Relaxed crystal structures

Zn2H2O (I-4m2), relaxed in r2SCAN:
{"group": "I-4m2", "cell": {"a": 3.01, "c": 12.45}, "sites": [["O", "2a", 0, 0, 0], ["Zn", "4f", 0, 0.5, 0.1], ["H", "4e", 0, 0, 0.3348]]}

ZnH(OH) (Pna21), relaxed in r2SCAN:
{"group": "Pna2_1", "cell": {"a": 5.499, "b": 6.236, "c": 4.623}, "sites": [["Zn", "4a", 0.0785, 0.104, 0], ["O", "4a", 0.4281, 0.1159, 0.9259], ["H", "4a", 0.0578, 0.1063, 0.3611], ["H", "4a", 0.4727, 0.0488, 0.742]]}

ZnH(OH) (P3m1), relaxed in r2SCAN:
{"group": "P3m1", "cell": {"a": 3.218, "c": 4.516}, "sites": [["Zn", "1b", "1/3", "2/3", 0.5], ["H", "1b", "1/3", "2/3", 0.8426], ["O", "1c", "2/3", "1/3", 0.3184], ["H", "1c", "2/3", "1/3", 0.1031]]}

ZnH(OH) (Pnma), relaxed in r2SCAN:
{"group": "Pnma", "cell": {"a": 11.454, "b": 3.156, "c": 4.392}, "sites": [["Zn", "4c", 0.1559, 0.25, 0.9329], ["O", "4c", 0.3144, 0.25, 0.7156], ["H", "4c", 0.0551, 0.25, 0.7], ["H", "4c", 0.3801, 0.25, 0.8562]]}

Zn3H2O2 (P-4m2), relaxed in r2SCAN:
{"group": "P-4m2", "cell": {"a": 3.09, "c": 8.308}, "sites": [["Zn", "1a", 0, 0, 0], ["O", "2g", 0, 0.5, 0.1445], ["Zn", "2f", 0.5, 0.5, 0.2902], ["H", "2g", 0, 0.5, 0.618]]}

ZnH(OH) (P213), relaxed in r2SCAN:
{"group": "P2_13", "cell": {"a": 5.303}, "sites": [["Zn", "4a", 0.0459, 0.0459, 0.0459], ["O", "4a", 0.5985, 0.5985, 0.5985], ["H", "4a", 0.8763, 0.8763, 0.8763], ["H", "4a", 0.4927, 0.4927, 0.4927]]}

Zn3OH2(OH)2 (Imm2), relaxed in r2SCAN:
{"group": "Imm2", "cell": {"a": 3.193, "b": 14.203, "c": 4.618}, "sites": [["Zn", "2a", 0, 0, 0], ["Zn", "4d", 0, 0.3763, 0.9424], ["O", "2b", 0, 0.5, 0.7434], ["O", "4d", 0, 0.1066, 0.7205], ["H", "4d", 0, 0.2882, 0.7459], ["H", "4d", 0, 0.1671, 0.8219]]}

Zn2OH(OH) (Pmn21), relaxed in r2SCAN:
{"group": "Pmn2_1", "cell": {"a": 3.198, "b": 8.74, "c": 4.588}, "sites": [["Zn", "2a", 0, 0.0877, 0], ["Zn", "2a", 0, 0.705, 0.9436], ["O", "2a", 0, 0.908, 0.7465], ["O", "2a", 0, 0.2652, 0.7228], ["H", "2a", 0, 0.563, 0.743], ["H", "2a", 0, 0.362, 0.8292]]}

Zn2OH(OH) (Pmn21), relaxed in r2SCANh:
{"group": "Pmn2_1", "cell": {"a": 3.194, "b": 8.733, "c": 4.583}, "sites": [["Zn", "2a", 0, 0.0876, 0], ["Zn", "2a", 0, 0.7056, 0.9446], ["O", "2a", 0, 0.9082, 0.746], ["O", "2a", 0, 0.2649, 0.723], ["H", "2a", 0, 0.564, 0.7414], ["H", "2a", 0, 0.3614, 0.8294]]}

Zn2OH(OH) (Cmc21), relaxed in r2SCAN:
{"group": "Cmc2_1", "cell": {"a": 3.2, "b": 15.121, "c": 5.266}, "sites": [["Zn", "4a", 0, 0.0571, 0], ["Zn", "4a", 0, 0.6373, 0.4615], ["O", "4a", 0, 0.0624, 0.3695], ["O", "4a", 0, 0.618, 0.8541], ["H", "4a", 0, 0.7349, 0.3726], ["H", "4a", 0, 0.6794, 0.9107]]}

Zn2OH(OH) (Cmc21), relaxed in r2SCAN:
{"group": "Cmc2_1", "cell": {"a": 3.232, "b": 25.775, "c": 3.056}, "sites": [["Zn", "4a", 0, 0.5903, -0.003], ["Zn", "4a", 0, 0.1817, 0.5], ["O", "4a", 0, 0.0474, -0.0105], ["O", "4a", 0, 0.6374, 0.5001], ["H", "4a", 0, 0.212, 0.0003], ["H", "4a", 0, 0.0237, 0.2372]]}

Zn2OH(OH) (Pmn21), relaxed in r2SCAN:
{"group": "Pmn2_1", "cell": {"a": 3.213, "b": 7.138, "c": 5.563}, "sites": [["Zn", "2a", 0, 0.2259, 0], ["Zn", "2a", 0, 0.7662, 0.0221], ["O", "2a", 0, 0.3251, 0.6776], ["O", "2a", 0, 0.6814, 0.6777], ["H", "2a", 0, 0.5365, 0.677], ["H", "2a", 0, 0.9982, 0.0145]]}
